Relaxed surfaces of Ni4Ge3Si (P21/m)

Miller indices refer to the conventional cell with roughly a = 5.4 Å, b = 3.4 Å, c = 11.6 Å, beta = 90.0°. A slab's termination, or an adsorbate's site, needn't be the most stable one. Unless it was free, the lattice is the bulk crystal's, which may come from another functional.

A (012) slab with N added as an adsorbate (18 Ge, 1 N, 24 Ni and 6 Si atoms), relaxed in RPBE with the first 28 atoms held:
49
Lattice="5.3961 0 0 -0.0179 13.5923 0 0 0 21.9829" pbc="T T F"
Ge 1.749 7.492 5.732
Ge 1.739 0.63 5.811
Ge 0.957 10.901 5.817
Si 0.964 4.038 6.097
Ni 2.651 5.429 6.689
Ni 0.012 8.862 6.679
Ni 0.068 2.032 6.83
Ni 0.08 6.081 6.845
Ni 2.711 12.193 6.798
Ni 2.66 9.533 6.913
Ni 2.575 2.711 7.04
Ni 0.032 12.86 6.997
Ge 3.717 7.486 7.624
Ge 3.7 0.693 7.716
Ge 4.348 4.096 7.701
Si 4.393 10.85 7.651
Ge 1.045 9.304 8.742
Si 1.039 2.517 8.847
Ge 1.625 5.935 8.765
Ge 1.623 12.712 8.812
Ni 2.785 10.687 9.511
Ni -0.001 0.587 9.642
Ni 2.68 3.904 9.604
Ni 5.328 7.352 9.61
Ni 5.379 11.234 9.841
Ni 0.05 4.469 9.873
Ni 2.698 7.917 9.879
Ni 2.593 1.134 9.972
Si 4.354 9.308 10.623
Ge 4.332 2.52 10.742
Ge 3.703 5.86 10.671
Ge 3.743 12.71 10.684
Si 0.962 0.922 11.837
Ge 1.056 7.701 11.76
Ge 1.692 11.108 11.771
Ge 1.733 4.279 11.927
Ni 2.819 9.09 12.41
Ni 2.692 2.201 12.491
Ni 5.33 5.693 12.48
Ni 5.324 12.504 12.509
Ni 5.336 9.777 12.682
Ni 2.631 13.167 12.7
Ni 5.353 2.931 12.795
Ni 2.747 6.347 12.793
Si 4.422 7.854 13.408
Ge 4.385 0.913 13.615
Ge 3.639 11.167 13.701
N 4.332 6.296 14.126
Ge 3.811 4.412 14.154

A (012) slab with N added as an adsorbate (18 Ge, 1 N, 24 Ni and 6 Si atoms), relaxed in RPBE with the first 28 atoms held:
49
Lattice="5.3961 0 0 -0.0179 13.5923 0 0 0 21.9829" pbc="T T F"
Ge 1.749 7.492 5.732
Ge 1.739 0.63 5.811
Ge 0.957 10.901 5.817
Si 0.964 4.038 6.097
Ni 2.651 5.429 6.689
Ni 0.012 8.862 6.679
Ni 0.068 2.032 6.83
Ni 0.08 6.081 6.845
Ni 2.711 12.193 6.798
Ni 2.66 9.533 6.913
Ni 2.575 2.711 7.04
Ni 0.032 12.86 6.997
Ge 3.717 7.486 7.624
Ge 3.7 0.693 7.716
Ge 4.348 4.096 7.701
Si 4.393 10.85 7.651
Ge 1.045 9.304 8.742
Si 1.039 2.517 8.847
Ge 1.625 5.935 8.765
Ge 1.623 12.712 8.812
Ni 2.785 10.687 9.511
Ni -0.001 0.587 9.642
Ni 2.68 3.904 9.604
Ni 5.328 7.352 9.61
Ni 5.379 11.234 9.841
Ni 0.05 4.469 9.873
Ni 2.698 7.917 9.879
Ni 2.593 1.134 9.972
Si 4.364 9.294 10.568
Ge 3.758 5.877 10.717
Ge 3.732 12.696 10.685
Ge 4.33 2.515 10.75
Si 0.986 0.954 11.843
Ge 1.009 7.748 11.769
Ge 1.693 11.15 11.762
Ge 1.647 4.318 11.868
Ni 2.815 9.109 12.384
Ni 5.309 12.559 12.48
Ni 2.704 2.276 12.579
Ni 5.312 9.832 12.556
Ni 5.303 5.754 12.693
Ni 2.626 13.19 12.689
Ni 5.349 2.965 12.818
Ni 2.69 6.371 12.763
Si 4.367 7.729 13.419
Ge 4.413 0.917 13.627
Ge 3.602 4.326 13.765
Ge 3.715 11.218 14.019
N 4.064 9.321 14.051

A (012) slab (18 Ge, 24 Ni and 6 Si atoms), relaxed in RPBE with the first 28 atoms held:
48
Lattice="5.3961 0 0 -0.0179 13.5923 0 0 0 21.9829" pbc="T T F"
Ge 1.749 7.492 5.732
Ge 1.739 0.63 5.811
Ge 0.957 10.901 5.817
Si 0.964 4.038 6.097
Ni 2.651 5.429 6.689
Ni 0.012 8.862 6.679
Ni 0.068 2.032 6.83
Ni 0.08 6.081 6.845
Ni 2.711 12.193 6.798
Ni 2.66 9.533 6.913
Ni 2.575 2.711 7.04
Ni 0.032 12.86 6.997
Ge 3.717 7.486 7.624
Ge 3.7 0.693 7.716
Ge 4.348 4.096 7.701
Si 4.393 10.85 7.651
Ge 1.045 9.304 8.742
Si 1.039 2.517 8.847
Ge 1.625 5.935 8.765
Ge 1.623 12.712 8.812
Ni 2.785 10.687 9.511
Ni -0.001 0.587 9.642
Ni 2.68 3.904 9.604
Ni 5.328 7.352 9.61
Ni 5.379 11.234 9.841
Ni 0.05 4.469 9.873
Ni 2.698 7.917 9.879
Ni 2.593 1.134 9.972
Si 4.34 9.303 10.637
Ge 4.333 2.516 10.74
Ge 3.753 5.885 10.717
Ge 3.739 12.7 10.672
Si 0.985 0.97 11.832
Ge 1.03 7.726 11.783
Ge 1.678 11.127 11.766
Ge 1.661 4.335 11.858
Ni 2.804 9.109 12.442
Ni 5.328 12.552 12.488
Ni 2.718 2.287 12.569
Ni 5.297 5.74 12.637
Ni 5.308 9.791 12.653
Ni 2.65 13.221 12.684
Ni 5.365 2.96 12.802
Ni 2.728 6.394 12.791
Si 4.414 7.785 13.389
Ge 4.421 0.921 13.664
Ge 3.637 11.191 13.673
Ge 3.627 4.329 13.753

A (012) slab with H2O added as an adsorbate (36 Ge, 2 H, 48 Ni, 1 O and 12 Si atoms), relaxed in r2SCAN with the first 48 atoms held:
99
Lattice="10.5599 0 0 -0.0064 13.3787 0 0 0 21.832" pbc="T T F"
Ge 1.704 0.631 5.813
Ge 6.984 0.631 5.813
Ge 1.716 7.377 5.751
Ge 6.996 7.377 5.751
Ge 0.942 10.729 5.821
Ge 6.222 10.729 5.821
Si 0.947 3.983 6.054
Si 6.227 3.983 6.054
Ni 2.598 5.354 6.676
Ni 7.878 5.354 6.676
Ni 0.02 8.733 6.668
Ni 5.3 8.733 6.668
Ni 0.065 2.011 6.791
Ni 5.345 2.011 6.791
Ni 0.085 5.987 6.833
Ni 5.365 5.987 6.833
Ni 2.654 12.015 6.766
Ni 7.934 12.015 6.766
Ni 2.602 9.383 6.896
Ni 7.882 9.383 6.896
Ni 2.525 2.67 6.995
Ni 7.805 2.67 6.995
Ni 0.049 12.661 6.961
Ni 5.329 12.661 6.961
Ge 4.262 4.03 7.646
Ge 9.542 4.03 7.646
Ge 3.646 7.372 7.589
Ge 8.926 7.372 7.589
Si 4.302 10.688 7.615
Si 9.582 10.688 7.615
Ge 3.626 0.684 7.661
Ge 8.906 0.684 7.661
Ge 1.597 5.846 8.714
Ge 6.877 5.846 8.714
Ge 1.026 9.166 8.696
Ge 6.306 9.166 8.696
Si 1.02 2.486 8.776
Si 6.3 2.486 8.776
Ge 1.599 12.516 8.751
Ge 6.879 12.516 8.751
Ni 2.632 3.853 9.529
Ni 7.912 3.853 9.529
Ni 5.224 7.243 9.542
Ni 10.504 7.243 9.542
Ni 2.724 10.531 9.457
Ni 8.004 10.531 9.457
Ni 5.278 0.582 9.56
Ni 10.558 0.582 9.56
Ni 0.05 4.401 9.794
Ni 5.329 4.401 9.792
Ni 2.649 7.791 9.799
Ni 7.912 7.789 9.805
Ni -0.003 11.06 9.777
Ni 5.282 11.056 9.777
Ni 2.554 1.112 9.873
Ni 7.828 1.115 9.874
Si 9.518 9.161 10.534
Ge 4.25 2.478 10.641
Ge 9.526 2.476 10.642
Ge 3.68 5.802 10.63
Ge 8.942 5.792 10.604
Si 4.252 9.158 10.569
Ge 3.679 12.506 10.587
Ge 8.947 12.507 10.585
Si 6.257 0.949 11.726
Si 0.977 0.954 11.72
Ge 1.641 4.263 11.74
Ge 1.029 7.614 11.675
Ge 6.301 7.617 11.697
Ge 1.665 10.962 11.668
Ge 6.939 10.95 11.687
Ge 6.913 4.266 11.751
Ni 2.677 2.255 12.442
Ni 7.956 2.253 12.447
Ni 2.746 8.971 12.358
Ni 8.04 8.976 12.379
Ni 5.223 12.352 12.38
Ni 10.506 12.356 12.361
Ni 10.476 5.649 12.462
Ni 5.195 5.656 12.499
Ni 10.486 9.647 12.497
Ni 5.21 9.628 12.552
Ni 2.619 13.005 12.569
Ni 7.901 13 12.577
Ni 5.255 2.908 12.67
Ni 10.54 2.91 12.665
Ni 2.674 6.288 12.678
Ni 7.962 6.276 12.664
Si 9.614 7.643 13.232
Si 4.329 7.657 13.303
Ge 4.339 0.909 13.521
Ge 9.621 0.908 13.523
Ge 3.573 11.006 13.54
Ge 8.869 11.014 13.541
Ge 3.562 4.27 13.595
Ge 8.849 4.269 13.587
H 0.558 7.025 15.029
O 10.392 7.678 15.048
H 0.249 8.55 15.17

A (012) slab with NH3 added as an adsorbate (36 Ge, 3 H, 1 N, 48 Ni and 12 Si atoms), relaxed in r2SCAN with the first 48 atoms held:
100
Lattice="10.5599 0 0 -0.0064 13.3787 0 0 0 21.832" pbc="T T F"
Ge 1.704 0.631 5.813
Ge 6.984 0.631 5.813
Ge 1.716 7.377 5.751
Ge 6.996 7.377 5.751
Ge 0.942 10.729 5.821
Ge 6.222 10.729 5.821
Si 0.947 3.983 6.054
Si 6.227 3.983 6.054
Ni 2.598 5.354 6.676
Ni 7.878 5.354 6.676
Ni 0.02 8.733 6.668
Ni 5.3 8.733 6.668
Ni 0.065 2.011 6.791
Ni 5.345 2.011 6.791
Ni 0.085 5.987 6.833
Ni 5.365 5.987 6.833
Ni 2.654 12.015 6.766
Ni 7.934 12.015 6.766
Ni 2.602 9.383 6.896
Ni 7.882 9.383 6.896
Ni 2.525 2.67 6.995
Ni 7.805 2.67 6.995
Ni 0.049 12.661 6.961
Ni 5.329 12.661 6.961
Ge 4.262 4.03 7.646
Ge 9.542 4.03 7.646
Ge 3.646 7.372 7.589
Ge 8.926 7.372 7.589
Si 4.302 10.688 7.615
Si 9.582 10.688 7.615
Ge 3.626 0.684 7.661
Ge 8.906 0.684 7.661
Ge 1.597 5.846 8.714
Ge 6.877 5.846 8.714
Ge 1.026 9.166 8.696
Ge 6.306 9.166 8.696
Si 1.02 2.486 8.776
Si 6.3 2.486 8.776
Ge 1.599 12.516 8.751
Ge 6.879 12.516 8.751
Ni 2.632 3.853 9.529
Ni 7.912 3.853 9.529
Ni 5.224 7.243 9.542
Ni 10.504 7.243 9.542
Ni 2.724 10.531 9.457
Ni 8.004 10.531 9.457
Ni 5.278 0.582 9.56
Ni 10.558 0.582 9.56
Ni 0.05 4.401 9.793
Ni 5.329 4.401 9.794
Ni 2.631 7.79 9.8
Ni 7.928 7.79 9.8
Ni 0.004 11.056 9.778
Ni 5.276 11.06 9.776
Ni 2.549 1.115 9.874
Ni 7.833 1.111 9.874
Si 4.239 9.161 10.533
Ge 4.245 2.477 10.644
Ge 9.53 2.477 10.64
Ge 3.661 5.795 10.601
Ge 8.96 5.801 10.626
Si 9.531 9.158 10.567
Ge 3.668 12.508 10.587
Ge 8.959 12.505 10.587
Si 0.979 0.947 11.726
Si 6.253 0.952 11.723
Ge 6.92 4.261 11.74
Ge 1.022 7.62 11.693
Ge 6.3 7.614 11.688
Ge 1.663 10.949 11.689
Ge 6.945 10.963 11.668
Ge 1.638 4.265 11.754
Ni 7.956 2.254 12.441
Ni 5.191 5.645 12.449
Ni 2.762 8.974 12.377
Ni 8.027 8.969 12.353
Ni 5.223 12.354 12.365
Ni 10.505 12.35 12.38
Ni 2.676 2.254 12.45
Ni 10.478 5.657 12.494
Ni 5.207 9.645 12.493
Ni 10.491 9.629 12.549
Ni 2.622 12.996 12.58
Ni 7.899 13.005 12.569
Ni 5.256 2.911 12.668
Ni 10.537 2.907 12.667
Ni 2.677 6.278 12.657
Ni 7.958 6.29 12.67
Si 4.331 7.64 13.258
Si 9.611 7.659 13.302
Ge 4.341 0.908 13.527
Ge 9.62 0.908 13.519
Ge 3.589 11.005 13.546
Ge 8.853 11.004 13.537
Ge 3.571 4.279 13.597
Ge 8.844 4.269 13.59
N 4.942 7.683 15.115
H 5.962 7.713 15.119
H 4.643 6.846 15.614
H 4.592 8.51 15.596

A (012) slab with NH3 added as an adsorbate (36 Ge, 3 H, 1 N, 48 Ni and 12 Si atoms), relaxed in r2SCAN with the first 48 atoms held:
100
Lattice="10.5599 0 0 -0.0064 13.3787 0 0 0 21.832" pbc="T T F"
Ge 1.704 0.631 5.813
Ge 6.984 0.631 5.813
Ge 1.716 7.377 5.751
Ge 6.996 7.377 5.751
Ge 0.942 10.729 5.821
Ge 6.222 10.729 5.821
Si 0.947 3.983 6.054
Si 6.227 3.983 6.054
Ni 2.598 5.354 6.676
Ni 7.878 5.354 6.676
Ni 0.02 8.733 6.668
Ni 5.3 8.733 6.668
Ni 0.065 2.011 6.791
Ni 5.345 2.011 6.791
Ni 0.085 5.987 6.833
Ni 5.365 5.987 6.833
Ni 2.654 12.015 6.766
Ni 7.934 12.015 6.766
Ni 2.602 9.383 6.896
Ni 7.882 9.383 6.896
Ni 2.525 2.67 6.995
Ni 7.805 2.67 6.995
Ni 0.049 12.661 6.961
Ni 5.329 12.661 6.961
Ge 4.262 4.03 7.646
Ge 9.542 4.03 7.646
Ge 3.646 7.372 7.589
Ge 8.926 7.372 7.589
Si 4.302 10.688 7.615
Si 9.582 10.688 7.615
Ge 3.626 0.684 7.661
Ge 8.906 0.684 7.661
Ge 1.597 5.846 8.714
Ge 6.877 5.846 8.714
Ge 1.026 9.166 8.696
Ge 6.306 9.166 8.696
Si 1.02 2.486 8.776
Si 6.3 2.486 8.776
Ge 1.599 12.516 8.751
Ge 6.879 12.516 8.751
Ni 2.632 3.853 9.529
Ni 7.912 3.853 9.529
Ni 5.224 7.243 9.542
Ni 10.504 7.243 9.542
Ni 2.724 10.531 9.457
Ni 8.004 10.531 9.457
Ni 5.278 0.582 9.56
Ni 10.558 0.582 9.56
Ni 0.056 4.395 9.796
Ni 5.329 4.402 9.791
Ni 2.64 7.792 9.803
Ni 7.925 7.789 9.803
Ni -0.002 11.06 9.775
Ni 5.278 11.062 9.776
Ni 2.539 1.114 9.884
Ni 7.844 1.114 9.857
Ge 4.239 2.486 10.611
Ge 3.674 5.8 10.621
Ge 8.967 5.798 10.624
Si 4.251 9.157 10.562
Si 9.534 9.159 10.563
Ge 3.648 12.496 10.561
Ge 8.955 12.509 10.595
Ge 9.527 2.479 10.652
Si 0.971 0.956 11.725
Si 6.291 0.951 11.707
Ge 6.926 4.267 11.74
Ge 1.014 7.605 11.696
Ge 6.295 7.608 11.689
Ge 1.654 10.942 11.682
Ge 6.948 10.948 11.668
Ge 1.638 4.265 11.758
Ni 2.755 8.96 12.344
Ni 8.032 8.963 12.344
Ni 5.225 12.342 12.319
Ni 10.51 12.353 12.377
Ni 2.671 2.27 12.475
Ni 7.958 2.253 12.464
Ni 5.196 5.647 12.485
Ni 10.472 5.648 12.51
Ni 5.215 9.632 12.542
Ni 5.251 2.923 12.636
Ni 10.489 9.624 12.552
Ni 2.595 12.974 12.568
Ni 7.904 13.001 12.589
Ni 10.541 2.902 12.678
Ni 2.684 6.283 12.665
Ni 7.96 6.282 12.661
Si 4.338 7.656 13.295
Si 9.611 7.653 13.295
Ge 4.323 0.884 13.364
Ge 3.585 11.004 13.545
Ge 8.863 11.014 13.539
Ge 9.626 0.904 13.555
Ge 3.569 4.271 13.61
Ge 8.841 4.253 13.6
H 6.12 0.747 15.227
N 5.106 0.745 15.33
H 4.816 13.251 15.766
H 4.83 1.527 15.915
